Relaxed structures from a DFT study of the reaction Si-O + HF → Si-F + H-O of one molecule with one Si-O bond in borosilicate glass with four B to 15 Si (modelled as Si30B8O72)

They can include metastable forms, forms that only their symmetry keeps from distorting, and reference structures, such as a clean host or a free molecule. Many lattices were held, and may come from another functional. Learned potentials proposed many of the starting structures, and made any amorphous part.

A cell of the film with the gas or its products, at a minimum along the reaction's path (8 B, 1 F, 1 H, 72 O and 30 Si atoms), relaxed in r2SCAN+rVV10:
112
Lattice="11.5515 0.1572 -0.0974 0.1577 11.8172 0.1142 -0.0971 0.1138 11.9483" pbc="T T T"
O 3.484 4.38 0.228
B 3.498 5.745 0.234
Si 0.179 3.922 0.401
Si 1.077 6.851 0.365
O 7.495 10.218 0.407
B 1.678 10.494 0.375
Si 8.827 11.112 0.419
O 0.357 10.754 0.563
O 6.918 4.751 0.684
O 8.331 0.792 0.853
O 2.549 6.454 0.929
O 5.017 9.701 0.972
O 2.399 9.811 1.309
O 0.208 7.561 1.533
O 9.851 10.425 1.472
B 11.182 10.696 1.606
O 0.275 3.884 2.014
Si 3.833 10.11 1.971
Si 6.825 4.258 2.219
Si 7.74 1.277 2.286
O 3.915 11.712 2.266
O 6.234 0.71 2.445
O 7.652 2.878 2.382
O 5.263 4.142 2.632
O 9.809 6.664 2.906
Si 11.31 7.272 2.942
O 0.22 10.644 2.918
O 7.541 5.352 3.143
Si 4.806 0.589 3.178
O 2.636 4.064 3.205
O 8.721 0.683 3.416
Si 1.06 4.377 3.351
O 4.026 9.326 3.379
O 0.802 5.974 3.541
Si 4.118 3.6 3.64
O 4.203 1.99 3.654
Si 8.896 5.763 3.891
O 11.3 8.512 3.963
Si 11.319 10.104 4.221
O 9.747 4.454 4.323
O 5.135 11.411 4.556
O 0.455 3.647 4.677
O 9.891 10.684 4.694
B 9.123 11.814 4.682
Si 4.505 9.932 4.816
O 4.396 4.136 5.125
B 10.79 4.106 5.146
O 8.48 6.578 5.219
O 0.893 10.32 5.389
O 5.657 9.022 5.478
O 8.431 0.467 5.734
O 3.208 10.062 5.771
B 2.073 10.834 5.783
O 1.94 0.311 6.128
O 6.367 5.351 6.291
O 10.626 4.063 6.498
Si 5.227 4.253 6.496
Si 7.665 6.256 6.583
O 5.92 2.844 6.892
Si 6.441 9.032 6.902
O 7.59 10.15 6.965
O 4.359 0.722 7.116
O 7.179 7.645 7.197
F 10.708 9.17 7.156
Si 2.775 0.969 7.343
Si 8.214 11.594 7.265
O 2.492 2.557 7.449
O 1.563 5.001 7.638
O 8.635 5.472 7.605
O 4.161 4.629 7.654
Si 10.164 4.987 7.748
Si 5.599 1.532 7.773
H 11.329 9.525 7.772
O 6.92 0.653 7.881
O 11.107 6.312 7.873
O 5.285 9.268 8.007
Si 2.739 4.013 8.114
B 0.911 6.124 8.057
O 9.471 11.602 8.28
O 1.617 7.183 8.551
O 2.317 0.23 8.708
O 10.327 4.15 9.117
O 1.064 9.747 9.09
O 5.134 1.918 9.27
O 5.358 7.048 9.41
Si 4.923 8.617 9.431
Si 9.803 0.37 9.589
O 11.418 0.385 9.578
Si 1.792 8.369 9.614
O 2.697 3.936 9.722
O 3.348 8.747 9.735
Si 1.409 11.243 9.707
O 9.306 1.873 9.855
Si 9.49 3.409 10.282
O 5.605 4.891 10.307
O 8.027 4.054 10.409
B 5.093 6.145 10.385
O 5.801 9.396 10.522
Si 5.06 1.596 10.849
O 9.348 11.275 10.883
O 1.135 7.958 11.041
O 2.137 11.001 11.139
Si 2.729 3.358 11.227
Si 6.653 4.086 11.228
O 3.571 1.993 11.348
O 5.525 11.888 11.325
O 4.292 6.565 11.43
O 6.126 2.589 11.56
O 1.225 3.074 11.722
O 10.233 3.605 11.712
O 0.27 5.576 11.833
Si 5.897 10.379 11.78

A cell of the film after the reaction (8 B, 1 F, 1 H, 72 O and 30 Si atoms), relaxed in r2SCAN+rVV10:
112
Lattice="11.5515 0.1572 -0.0974 0.1577 11.8172 0.1142 -0.0971 0.1138 11.9483" pbc="T T T"
O 3.546 4.258 0.083
O 7.528 10.102 0.074
B 1.705 10.468 0.136
B 3.535 5.604 0.294
Si 8.805 11.068 0.265
Si 0.187 3.816 0.447
O 0.379 10.633 0.389
Si 1.2 6.684 0.599
O 6.871 4.8 0.709
O 8.189 0.692 0.77
O 2.546 9.966 1.084
O 5.188 10.003 1.143
O 2.63 6.157 1.173
O 9.85 10.388 1.307
B 11.2 10.569 1.429
O 0.331 7.458 1.719
Si 3.842 10.276 1.97
O 0.251 3.716 2.062
Si 7.702 1.242 2.22
Si 6.795 4.233 2.22
O 7.647 2.853 2.297
O 3.825 11.853 2.404
O 6.197 0.731 2.503
O 5.227 4.08 2.627
O 0.246 10.432 2.749
O 9.805 6.666 2.985
Si 11.341 7.175 3.091
O 7.506 5.312 3.179
Si 4.801 0.63 3.298
O 8.751 0.635 3.287
O 2.576 3.89 3.275
O 3.943 9.39 3.336
Si 0.998 4.2 3.429
Si 4.107 3.61 3.711
O 0.739 5.795 3.679
O 4.309 2.021 3.92
Si 8.851 5.758 3.93
O 11.398 8.438 4.1
Si 11.362 10.061 4.123
O 9.686 4.44 4.357
B 9.151 11.759 4.549
O 9.902 10.611 4.55
O 5.137 11.369 4.604
O 0.337 3.464 4.729
Si 4.444 9.91 4.803
O 4.363 4.373 5.096
B 10.694 4.02 5.189
O 8.448 6.62 5.237
O 0.854 10.486 5.288
O 5.567 8.981 5.502
O 8.473 0.417 5.602
O 3.134 10.026 5.743
B 2.061 10.879 5.763
O 2.035 0.344 6.119
O 6.314 5.515 6.331
O 10.492 4.007 6.54
Si 5.164 4.427 6.49
Si 7.635 6.37 6.617
O 5.838 2.994 6.821
Si 6.341 9.102 6.933
O 7.425 10.291 6.968
O 4.485 0.716 7.11
O 2.749 2.677 7.114
Si 2.911 1.083 7.248
O 7.199 7.779 7.237
Si 8.209 11.675 7.172
O 1.457 4.837 7.497
O 8.594 5.568 7.637
Si 5.661 1.664 7.709
O 4.117 4.818 7.663
Si 10.103 5.021 7.744
O 7.06 0.907 7.759
O 11.11 6.312 7.771
Si 2.751 4.02 8.008
O 5.181 9.323 8.036
B 0.884 5.909 8.105
F 1.407 10.505 8.209
O 9.486 11.599 8.168
H 11.465 9.144 8.462
O 2.407 0.742 8.759
O 1.651 6.639 8.953
O 5.227 2.042 9.216
O 10.301 4.265 9.156
O 11.43 0.482 9.443
O 5.107 7.108 9.398
O 2.997 8.744 9.446
Si 4.61 8.656 9.387
Si 9.819 0.428 9.462
O 0.186 8.813 9.467
Si 1.49 11.517 9.453
O 2.628 3.767 9.594
O 9.304 1.933 9.712
Si 1.573 8.034 9.769
Si 9.482 3.43 10.272
O 5.653 5.013 10.283
B 5.005 6.2 10.397
O 8.025 4.067 10.462
O 5.309 9.416 10.613
Si 5.091 1.64 10.774
O 2.074 10.91 10.832
O 9.392 11.356 10.773
Si 2.71 3.256 11.124
O 3.563 1.896 11.246
Si 6.629 4.155 11.238
O 5.641 11.94 11.19
O 1.433 7.811 11.356
O 4.236 6.54 11.5
O 6.061 2.671 11.56
O 1.235 3.005 11.713
O 10.248 3.529 11.702
Si 5.86 10.426 11.718
O 0.297 5.495 11.982

A cell of the film with the gas or its products, at a minimum along the reaction's path (8 B, 1 F, 1 H, 72 O and 30 Si atoms), relaxed in r2SCAN+rVV10:
112
Lattice="11.5515 0.1572 -0.0974 0.1577 11.8172 0.1142 -0.0971 0.1138 11.9483" pbc="T T T"
O 3.459 4.384 0.196
B 3.478 5.75 0.215
Si 1.06 6.86 0.328
Si 0.163 3.932 0.367
O 7.478 10.213 0.382
B 1.67 10.5 0.366
Si 8.807 11.103 0.41
O 0.338 10.732 0.543
O 6.922 4.733 0.659
O 8.326 0.786 0.829
O 2.527 6.452 0.911
O 5.003 9.688 0.958
O 2.382 9.809 1.304
O 0.19 7.562 1.504
O 9.834 10.412 1.454
B 11.167 10.687 1.585
O 0.257 3.894 1.981
Si 3.821 10.102 1.957
Si 6.815 4.245 2.193
O 3.907 11.705 2.243
Si 7.73 1.264 2.269
O 6.227 0.693 2.425
O 7.641 2.863 2.371
O 5.251 4.134 2.597
O 9.79 6.655 2.877
Si 11.29 7.267 2.905
O 0.198 10.66 2.902
O 7.525 5.339 3.122
Si 4.793 0.585 3.155
O 2.622 4.066 3.168
Si 1.047 4.381 3.317
O 8.713 0.65 3.391
O 4.013 9.326 3.37
O 0.784 5.977 3.517
O 4.189 1.989 3.618
Si 4.103 3.598 3.605
Si 8.883 5.75 3.862
O 11.266 8.511 3.927
Si 11.31 10.101 4.194
O 9.737 4.441 4.29
O 5.115 11.416 4.543
O 0.448 3.645 4.644
O 9.892 10.678 4.711
B 9.111 11.804 4.67
Si 4.492 9.935 4.806
O 4.378 4.131 5.09
B 10.783 4.1 5.113
O 8.469 6.562 5.194
O 0.877 10.262 5.388
O 5.656 9.033 5.46
O 8.408 0.467 5.713
O 3.198 10.056 5.766
B 2.047 10.801 5.797
O 1.887 0.273 6.154
O 6.335 5.353 6.261
O 10.617 4.057 6.465
Si 5.194 4.256 6.469
Si 7.644 6.239 6.553
O 5.886 2.85 6.88
Si 6.44 9.026 6.883
O 7.599 10.139 6.954
O 4.319 0.73 7.092
O 7.181 7.638 7.165
Si 8.188 11.601 7.248
Si 2.736 0.979 7.334
O 2.454 2.571 7.391
O 4.12 4.641 7.616
O 1.52 5.01 7.642
O 8.605 5.437 7.568
Si 10.141 4.976 7.714
Si 5.561 1.533 7.753
O 11.06 6.321 7.824
O 6.883 0.649 7.852
B 0.868 6.143 8.038
O 5.289 9.259 7.989
Si 2.703 4.017 8.084
O 9.447 11.604 8.265
O 1.563 7.209 8.517
O 2.301 0.297 8.732
O 10.307 4.122 9.075
O 1.087 9.792 9.095
O 5.107 1.908 9.254
O 5.36 7.04 9.398
Si 4.911 8.605 9.409
Si 9.797 0.373 9.569
O 11.404 0.401 9.587
Si 1.764 8.396 9.58
O 2.685 3.906 9.689
O 3.338 8.724 9.694
Si 1.407 11.265 9.712
O 9.27 1.856 9.873
Si 9.469 3.408 10.256
O 5.578 4.88 10.295
F 9.833 8.599 10.309
O 8.006 4.05 10.369
B 5.082 6.142 10.375
H 9.652 9.514 10.449
O 5.782 9.396 10.501
Si 5.039 1.591 10.836
O 9.341 11.226 10.853
O 1.158 7.969 11.023
Si 2.71 3.355 11.203
Si 6.639 4.077 11.201
O 2.136 11.049 11.154
O 3.559 1.995 11.346
O 5.507 11.883 11.316
O 4.284 6.567 11.421
O 6.119 2.577 11.536
O 1.204 3.074 11.693
O 10.214 3.616 11.682
O 0.259 5.582 11.795
Si 5.874 10.371 11.76

A cell of the film with the gas or its products, at a minimum along the reaction's path (8 B, 1 F, 1 H, 72 O and 30 Si atoms), relaxed in r2SCAN+rVV10:
112
Lattice="11.5515 0.1572 -0.0974 0.1577 11.8172 0.1142 -0.0971 0.1138 11.9483" pbc="T T T"
O 3.445 4.392 0.221
B 3.48 5.757 0.23
Si 1.055 6.869 0.338
Si 0.157 3.939 0.381
O 7.473 10.216 0.429
B 1.665 10.515 0.396
Si 8.805 11.111 0.422
O 0.345 10.787 0.584
O 6.913 4.715 0.675
O 8.303 0.79 0.861
O 2.528 6.476 0.909
O 5 9.684 1.011
O 2.37 9.801 1.324
O 0.177 7.563 1.512
O 9.837 10.438 1.479
B 11.162 10.728 1.617
O 0.246 3.915 1.996
Si 3.802 10.098 1.991
Si 6.801 4.242 2.213
Si 7.709 1.26 2.297
O 3.88 11.703 2.27
O 7.619 2.861 2.41
O 6.202 0.695 2.456
O 5.237 4.143 2.62
O 9.778 6.667 2.892
Si 11.277 7.283 2.918
O 0.19 10.692 2.939
O 7.513 5.347 3.128
Si 4.767 0.587 3.179
O 2.611 4.086 3.188
Si 1.037 4.399 3.332
O 8.695 0.65 3.417
O 3.979 9.329 3.411
O 0.771 5.994 3.537
O 4.16 1.994 3.63
Si 4.088 3.603 3.624
Si 8.868 5.76 3.871
O 11.252 8.529 3.934
Si 11.295 10.118 4.22
O 9.723 4.452 4.302
O 5.083 11.424 4.572
O 0.436 3.66 4.658
O 9.877 10.686 4.744
B 9.091 11.81 4.699
Si 4.465 9.942 4.843
O 4.363 4.125 5.114
B 10.77 4.112 5.12
O 8.45 6.565 5.207
O 0.86 10.257 5.421
O 5.628 9.042 5.499
O 8.383 0.477 5.735
O 3.179 10.062 5.814
B 2.023 10.802 5.841
O 1.858 0.272 6.2
O 6.31 5.363 6.284
O 10.607 4.074 6.476
Si 5.168 4.265 6.497
Si 7.618 6.252 6.563
O 5.865 2.872 6.933
Si 6.425 9.04 6.916
O 7.579 10.153 6.973
O 4.306 0.747 7.101
O 7.17 7.649 7.179
Si 8.18 11.609 7.275
Si 2.724 0.989 7.362
O 2.437 2.583 7.406
O 4.08 4.67 7.627
O 8.59 5.459 7.583
O 1.472 5 7.695
Si 10.115 4.972 7.723
Si 5.546 1.537 7.782
O 11.03 6.348 7.834
O 6.871 0.659 7.876
O 5.286 9.258 8.038
Si 2.682 4.018 8.113
B 0.855 6.15 8.066
O 9.447 11.618 8.27
O 1.532 7.221 8.534
H 10.313 7.695 8.582
O 2.311 0.331 8.777
O 10.303 4.166 9.101
F 10.014 8.421 9.116
O 1.143 9.808 9.083
O 5.079 1.89 9.284
O 5.388 7.025 9.428
Si 4.923 8.588 9.455
Si 9.793 0.358 9.588
O 11.403 0.387 9.604
Si 1.766 8.408 9.601
O 2.68 3.901 9.716
O 3.347 8.67 9.739
Si 1.414 11.276 9.734
O 9.303 1.873 9.836
Si 9.47 3.406 10.266
O 5.57 4.856 10.312
O 8.002 4.04 10.383
B 5.096 6.126 10.399
O 5.775 9.375 10.558
Si 5.027 1.574 10.866
O 9.314 11.286 10.885
O 1.115 7.981 11.027
Si 2.706 3.353 11.232
Si 6.636 4.056 11.218
O 2.136 11.041 11.176
O 3.554 1.996 11.387
O 4.307 6.558 11.449
O 5.485 11.866 11.35
O 6.119 2.557 11.552
O 1.197 3.076 11.718
O 10.21 3.625 11.694
O 0.26 5.587 11.801
Si 5.873 10.362 11.809

A cell of the film with the gas or its products, at a minimum along the reaction's path (8 B, 1 F, 1 H, 72 O and 30 Si atoms), relaxed in r2SCAN+rVV10:
112
Lattice="11.5515 0.1572 -0.0974 0.1577 11.8172 0.1142 -0.0971 0.1138 11.9483" pbc="T T T"
B 3.564 5.609 0.232
O 3.439 4.243 0.28
Si 1.106 6.833 0.3
B 1.622 10.6 0.331
Si 8.364 11.214 0.35
Si 0.126 3.94 0.374
O 0.313 10.973 0.369
O 7.056 4.444 0.645
O 2.6 6.413 0.793
O 7.124 10.259 0.782
O 8.127 0.887 0.878
O 4.679 9.407 0.91
O 9.695 10.526 0.934
B 10.976 10.842 1.273
O 2.2 9.991 1.419
O 0.288 7.566 1.492
O 0.318 3.91 1.986
Si 3.702 10.064 2.004
Si 6.877 4.226 2.233
O 4.064 11.643 2.169
Si 7.746 1.27 2.41
O 7.637 2.855 2.641
O 5.306 4.222 2.643
O 11.398 10.892 2.555
O 6.317 0.627 2.75
O 9.857 6.821 2.933
Si 11.392 7.344 2.912
O 7.623 5.432 2.979
Si 4.782 0.568 3.197
O 2.67 4.148 3.244
O 8.9 0.6 3.321
Si 1.081 4.413 3.339
O 3.923 9.335 3.444
O 4.147 2.009 3.457
O 0.824 6.009 3.532
Si 4.149 3.611 3.608
Si 8.928 5.835 3.818
O 11.487 8.629 3.881
Si 11.364 10.234 4.017
O 9.789 4.524 4.215
O 4.874 11.467 4.634
B 9.169 11.763 4.627
O 0.462 3.685 4.667
O 9.996 10.681 4.778
Si 4.414 9.936 4.889
O 1.034 10.653 4.97
O 4.487 3.978 5.133
B 10.772 4.13 5.091
O 8.443 6.562 5.17
O 8.277 0.395 5.567
O 5.662 9.152 5.558
B 2.113 10.912 5.738
O 3.128 9.983 5.876
O 2.057 0.322 6.217
O 6.199 5.585 6.262
O 10.514 4.027 6.426
Si 5.176 4.378 6.529
Si 7.618 6.304 6.538
O 4.583 0.919 6.988
Si 6.458 9.09 6.981
O 7.338 7.759 7.141
O 5.991 3.14 7.167
O 7.511 10.292 7.213
Si 8.247 11.726 7.213
Si 3.007 0.937 7.373
O 8.5 5.394 7.54
O 2.571 2.477 7.614
O 3.987 4.763 7.557
O 1.372 4.818 7.702
Si 10.006 4.838 7.738
Si 5.731 1.699 7.836
O 7.13 0.944 7.851
O 10.953 6.153 7.999
O 9.659 11.794 7.992
Si 2.686 3.999 8.14
B 0.767 5.967 8.131
O 5.31 9.08 8.115
O 1.513 7.026 8.553
O 3.017 11.84 8.822
O 10.069 3.868 9.025
O 1.424 9.654 8.963
O 0.338 0.255 9.123
O 5.183 1.796 9.347
Si 10.46 12.02 9.378
O 5.607 6.846 9.528
Si 5.032 8.372 9.534
Si 1.864 8.221 9.571
Si 1.768 11.131 9.557
O 2.749 4.029 9.752
O 3.453 8.32 9.819
O 9.856 1.494 10.119
F 10.37 10.599 10.09
H 7.939 10.673 10.206
Si 9.521 3.06 10.32
O 5.746 4.635 10.305
O 7.932 3.26 10.441
B 5.289 5.906 10.463
O 5.859 9.234 10.626
O 8.089 11.503 10.681
Si 4.859 1.403 10.878
O 1.115 7.95 10.988
O 2.205 10.933 11.114
O 3.344 1.866 11.208
Si 2.65 3.314 11.196
Si 6.631 3.687 11.274
O 5.184 11.671 11.344
O 4.509 6.313 11.529
O 1.118 3.083 11.623
O 10.16 3.645 11.703
O 5.827 2.363 11.76
O 0.231 5.586 11.803
Si 5.652 10.218 11.884

A cell of the film after the reaction (8 B, 1 F, 1 H, 72 O and 30 Si atoms), relaxed in r2SCAN+rVV10:
112
Lattice="11.5515 0.1572 -0.0974 0.1577 11.8172 0.1142 -0.0971 0.1138 11.9483" pbc="T T T"
B 3.59 5.558 0.23
O 3.432 4.192 0.274
Si 1.124 6.816 0.299
B 1.649 10.61 0.318
Si 8.321 11.393 0.341
Si 0.109 3.933 0.37
O 0.347 11.008 0.352
O 7.104 4.283 0.683
O 7.133 10.349 0.688
O 2.625 6.383 0.757
O 9.677 10.692 0.837
O 4.724 9.393 0.884
O 8.088 1.002 1.017
B 10.964 10.893 1.219
O 2.243 10.046 1.419
O 0.339 7.561 1.504
O 0.295 3.88 1.981
Si 3.76 10.072 1.973
O 4.185 11.639 2.126
Si 6.862 4.224 2.276
O 11.349 10.836 2.512
Si 7.759 1.299 2.572
O 5.279 4.31 2.639
O 7.537 2.868 2.848
O 7.642 5.47 2.916
O 9.877 6.855 2.929
Si 11.423 7.344 2.918
O 6.397 0.536 2.952
Si 4.817 0.555 3.22
O 2.646 4.104 3.231
Si 1.06 4.382 3.335
O 8.987 0.677 3.418
O 4.221 2.026 3.38
O 3.94 9.337 3.416
O 0.822 5.98 3.533
Si 4.146 3.619 3.583
Si 8.928 5.866 3.789
O 11.543 8.622 3.896
Si 11.362 10.226 3.989
O 9.781 4.552 4.194
O 0.432 3.656 4.66
O 4.739 11.488 4.658
B 9.2 11.751 4.68
O 9.998 10.643 4.777
Si 4.361 9.93 4.883
O 1.016 10.727 4.909
O 4.461 3.955 5.12
B 10.742 4.119 5.075
O 8.41 6.581 5.133
O 8.269 0.33 5.61
O 5.619 9.177 5.561
B 2.089 10.915 5.705
O 3.055 9.935 5.845
O 2.073 0.312 6.202
O 6.166 5.592 6.223
O 10.466 3.999 6.407
Si 5.154 4.378 6.507
Si 7.583 6.319 6.498
O 4.606 0.902 6.979
Si 6.398 9.084 6.993
O 7.311 7.77 7.106
O 5.98 3.149 7.151
O 7.408 10.307 7.27
Si 8.217 11.694 7.262
Si 3.026 0.91 7.361
O 3.964 4.757 7.538
O 8.465 5.405 7.495
O 2.589 2.447 7.623
O 1.34 4.759 7.693
Si 9.961 4.837 7.704
Si 5.734 1.708 7.825
O 7.155 0.986 7.879
O 10.934 6.13 7.959
O 9.645 11.741 8.01
Si 2.677 3.976 8.132
B 0.746 5.918 8.115
O 5.237 8.984 8.107
O 1.503 6.959 8.557
O 3.038 11.798 8.799
O 1.48 9.584 8.932
O 9.987 3.892 9.013
O 0.351 0.156 9.078
O 5.168 1.809 9.331
Si 10.48 11.968 9.37
O 5.627 6.76 9.533
Si 5.03 8.281 9.541
Si 1.799 11.064 9.526
Si 1.875 8.152 9.569
O 2.747 4.026 9.744
O 3.457 8.194 9.857
O 9.942 1.498 10.069
F 10.31 10.602 10.153
H 7.8 0.925 10.329
Si 9.531 3.041 10.305
O 5.817 4.563 10.332
O 7.921 3.052 10.477
B 5.342 5.83 10.487
O 5.863 9.152 10.611
O 7.995 11.812 10.706
Si 4.793 1.349 10.834
O 1.101 7.925 10.981
O 2.221 10.882 11.085
O 3.284 1.827 11.161
Si 2.625 3.291 11.177
O 5.107 11.605 11.229
Si 6.632 3.564 11.307
O 1.089 3.077 11.6
O 4.576 6.23 11.567
O 10.139 3.653 11.684
O 5.769 2.266 11.759
O 0.221 5.58 11.819
Si 5.668 10.198 11.812

A cell of the film with the gas or its products, at a minimum along the reaction's path (8 B, 1 F, 1 H, 72 O and 30 Si atoms), relaxed in r2SCAN+rVV10:
112
Lattice="11.9836 0.0909 0.2505 0.0905 11.5842 0.0179 0.25 0.0179 11.8101" pbc="T T T"
Si 3.236 8.195 0.148
Si 0.691 1.621 0.21
Si 1.01 10.217 0.174
Si 10.1 10.125 0.278
O 11.066 1.862 0.362
O 8.929 2.772 0.536
O 6.697 7.888 0.501
F 5.677 2.157 0.626
O 1.096 0.14 0.712
O 2.264 9.364 0.682
O 11.551 9.728 0.919
B 10.094 2.391 1.155
O 1.296 2.735 1.186
Si 8.126 8.111 1.178
O 9.311 11.108 1.317
O 3.496 7.166 1.374
B 9.91 6.066 1.476
O 8.728 6.718 1.727
O 7.957 9.13 2.426
O 10.308 2.571 2.479
O 3.53 2.954 2.519
O 10.642 5.552 2.482
Si 1.918 3.002 2.639
Si 8.723 10.525 2.735
O 5.912 3.924 3.037
Si 3.638 7.378 2.975
O 1.469 4.495 3.098
O 3.377 8.928 3.327
O 5.452 1.306 3.392
Si 4.84 2.777 3.431
O 7.717 11.543 3.437
O 5.122 6.96 3.486
O 1.405 1.906 3.704
O 8.101 3.331 3.683
B 7.095 4.244 3.651
O 2.508 6.525 3.735
O 9.959 10.223 3.704
B 10.746 5.524 3.841
Si 9.677 3.047 3.889
B 2.124 5.258 4.028
O 0.324 11.154 3.961
O 5.4 10.388 4.136
Si 6.217 0.143 4.173
O 2.956 11.361 4.243
O 7.21 5.462 4.264
Si 3.845 10.021 4.401
Si 1.442 0.499 4.472
O 10.43 4.36 4.487
O 11.209 6.613 4.516
Si 5.955 6.388 4.752
O 9.928 1.81 4.873
Si 11.027 10.51 4.861
O 4.438 3.026 4.989
O 2.449 4.718 5.244
O 11.504 9.088 5.463
O 6.577 7.572 5.648
O 4.952 5.529 5.684
Si 10.814 7.642 5.693
O 9.207 7.814 5.672
O 6.488 0.469 5.75
Si 3.906 4.301 5.818
O 3.677 9.402 5.893
O 1.213 0.734 6.049
B 9.84 1.112 6.036
O 10.356 11.395 6.062
Si 7.842 8.192 6.432
O 7.655 9.791 6.482
Si 6.765 11.026 7.025
O 11.346 7.085 7.106
O 9.345 1.71 7.156
O 3.777 3.851 7.337
Si 3.888 9.847 7.44
Si 1.488 0.438 7.603
O 5.355 10.505 7.606
O 2.767 10.946 7.816
O 7.955 7.647 7.944
O 7.456 0.208 8.199
O 1.914 1.863 8.232
O 7.191 2.837 8.22
Si 8.258 1.603 8.334
O 1.546 7.224 8.332
O 3.776 8.567 8.412
O 12.2 11.527 8.545
Si 11.93 7.455 8.557
O 6.923 5.396 8.746
Si 3.733 4.35 8.858
O 3.765 5.955 8.883
O 11.532 8.978 8.943
Si 2.967 7.34 9.082
Si 7.511 6.819 9.238
Si 6.62 3.911 9.289
B 1.932 2.46 9.454
O 2.447 3.721 9.607
O 5.053 3.762 9.592
O 11.325 6.38 9.589
Si 11.88 10.392 9.644
O 8.974 1.759 9.791
O 6.373 7.661 10.021
O 9.929 4.189 10.174
O 8.766 6.559 10.219
O 1.212 10.175 10.353
O 1.455 1.775 10.514
Si 10.154 5.771 10.488
O 10.626 10.78 10.62
O 7.394 3.639 10.712
O 2.777 7.517 10.682
Si 8.934 3.053 10.77
B 6.099 8.125 11.272
O 4.924 8.788 11.491
H 6.409 2.798 11.915
O 9.439 8.806 11.949
O 10.615 5.888 12.023

A cell of the film with the gas or its products, at a minimum along the reaction's path (8 B, 1 F, 1 H, 72 O and 30 Si atoms), relaxed in r2SCAN+rVV10:
112
Lattice="11.9836 0.0909 0.2505 0.0905 11.5842 0.0179 0.25 0.0179 11.8101" pbc="T T T"
Si 1.079 10.247 0.144
Si 0.666 1.645 0.205
Si 3.282 8.202 0.154
Si 10.156 10.133 0.282
O 11.035 1.751 0.507
O 6.767 7.898 0.51
O 1.21 0.182 0.621
O 8.932 2.767 0.607
O 2.317 9.383 0.669
O 11.618 9.796 0.929
B 10.075 2.359 1.248
O 1.297 2.754 1.177
Si 8.197 8.1 1.192
O 9.331 11.097 1.312
O 3.515 7.17 1.383
B 9.969 6.054 1.474
O 8.785 6.698 1.734
O 3.579 2.91 2.474
O 10.699 5.529 2.478
O 8.027 9.108 2.45
O 10.29 2.582 2.565
Si 1.963 2.992 2.615
Si 8.767 10.52 2.74
O 5.927 3.91 3.046
Si 3.652 7.394 2.982
O 1.552 4.488 3.1
O 3.39 8.948 3.317
O 5.495 1.309 3.401
Si 4.853 2.768 3.447
O 7.747 11.535 3.432
O 5.137 6.986 3.499
O 1.462 1.905 3.694
B 7.102 4.238 3.678
O 10.006 10.258 3.714
O 8.089 3.312 3.781
B 10.766 5.544 3.841
O 2.53 6.54 3.753
Si 9.675 3.071 3.972
B 2.161 5.268 4.044
O 0.366 11.174 3.998
O 5.432 10.386 4.13
Si 6.255 0.135 4.181
O 7.222 5.475 4.248
O 2.997 11.364 4.297
Si 3.879 10.015 4.407
Si 1.487 0.519 4.5
O 10.413 4.413 4.524
O 11.237 6.647 4.487
Si 5.977 6.402 4.753
Si 11.063 10.531 4.885
O 9.963 1.864 4.979
O 4.413 3.025 4.986
O 2.463 4.748 5.279
O 11.533 9.103 5.478
O 4.981 5.524 5.677
O 6.611 7.573 5.655
Si 10.854 7.65 5.692
O 9.246 7.813 5.688
O 6.529 0.452 5.759
Si 3.922 4.312 5.827
O 3.738 9.351 5.882
O 1.256 0.792 6.072
B 9.879 1.121 6.112
O 10.388 11.403 6.091
Si 7.878 8.18 6.448
O 7.693 9.779 6.518
Si 6.795 11.015 7.043
O 11.412 7.07 7.086
O 9.395 1.682 7.256
O 3.833 3.85 7.347
Si 3.925 9.812 7.428
Si 1.536 0.424 7.613
O 5.378 10.493 7.603
O 2.78 10.89 7.772
O 7.99 7.605 7.949
O 7.463 0.199 8.229
O 2.029 1.802 8.291
O 7.212 2.823 8.263
Si 8.275 1.585 8.403
O 1.586 7.179 8.356
O 3.816 8.537 8.406
O 12.236 11.513 8.533
Si 11.969 7.425 8.553
O 6.884 5.392 8.763
Si 3.761 4.339 8.867
O 3.821 5.939 8.912
O 11.577 8.952 8.934
Si 3.009 7.321 9.095
Si 7.533 6.794 9.25
Si 6.657 3.904 9.335
B 1.916 2.471 9.47
O 2.476 3.719 9.612
O 5.068 3.711 9.635
O 11.336 6.343 9.56
Si 11.918 10.372 9.629
O 8.953 1.733 9.877
O 6.423 7.667 10.036
O 9.98 4.141 10.237
O 8.79 6.503 10.219
O 1.256 10.155 10.327
O 1.202 1.925 10.468
Si 10.191 5.734 10.494
H 4.54 2.388 10.614
O 10.665 10.758 10.608
O 7.431 3.681 10.739
O 2.828 7.516 10.691
Si 8.932 3.046 10.839
F 4.089 1.628 10.96
B 6.157 8.128 11.29
O 4.98 8.783 11.517
O 10.676 5.902 12.018
O 9.525 8.789 11.975
